Relaxed structures: Im-3m Fe(110) on Fm-3m La(111)

8 cells of Fe(110) on 4 of La(111), with [3-31] along [1-21]; the film is strained by +4.7% and −0.9% in the plane and −2.1% along its normal. The learned potential PET-MAD placed the film on the substrate, for up to three pairs of terminations. DFT then relaxed up to 6 Å on each side of the interface, with the rest of the substrate held and the rest of the film rigid, and the same atoms of each slab alone.

The strained slab of Im-3m Fe(110) alone (Fe48), relaxed in r2SCAN+rVV10:
48
Lattice="0 6.4357 0 -7.4313 0 0 0 0 23.04" pbc="T T F"
Fe -6.541 0.782 6.592
Fe -1.896 1.586 6.592
Fe -4.683 2.391 6.592
Fe -0.038 3.195 6.592
Fe -2.825 4 6.592
Fe -5.612 4.804 6.592
Fe -0.967 5.609 6.592
Fe -3.754 6.413 6.592
Fe -5.147 0.38 8.538
Fe -0.503 1.184 8.538
Fe -3.29 1.989 8.538
Fe -6.076 2.793 8.538
Fe -1.432 3.598 8.538
Fe -4.219 4.402 8.538
Fe -7.005 5.207 8.538
Fe -2.361 6.011 8.538
Fe -6.541 0.782 10.53
Fe -1.896 1.587 10.53
Fe -4.683 2.391 10.53
Fe -0.039 3.195 10.53
Fe -2.825 4 10.53
Fe -5.612 4.804 10.53
Fe -0.967 5.609 10.53
Fe -3.754 6.413 10.53
Fe -5.148 0.38 12.508
Fe -0.503 1.184 12.508
Fe -3.29 1.989 12.508
Fe -6.076 2.793 12.508
Fe -1.432 3.598 12.508
Fe -4.219 4.402 12.508
Fe -7.005 5.207 12.508
Fe -2.361 6.011 12.508
Fe -6.541 0.782 14.485
Fe -1.896 1.586 14.485
Fe -4.683 2.391 14.485
Fe -0.039 3.195 14.485
Fe -2.825 4 14.485
Fe -5.612 4.804 14.485
Fe -0.967 5.609 14.485
Fe -3.754 6.413 14.485
Fe -5.148 0.38 16.462
Fe -0.503 1.184 16.462
Fe -3.29 1.989 16.462
Fe -6.076 2.793 16.462
Fe -1.432 3.598 16.462
Fe -4.219 4.402 16.462
Fe -7.005 5.207 16.462
Fe -2.361 6.011 16.462
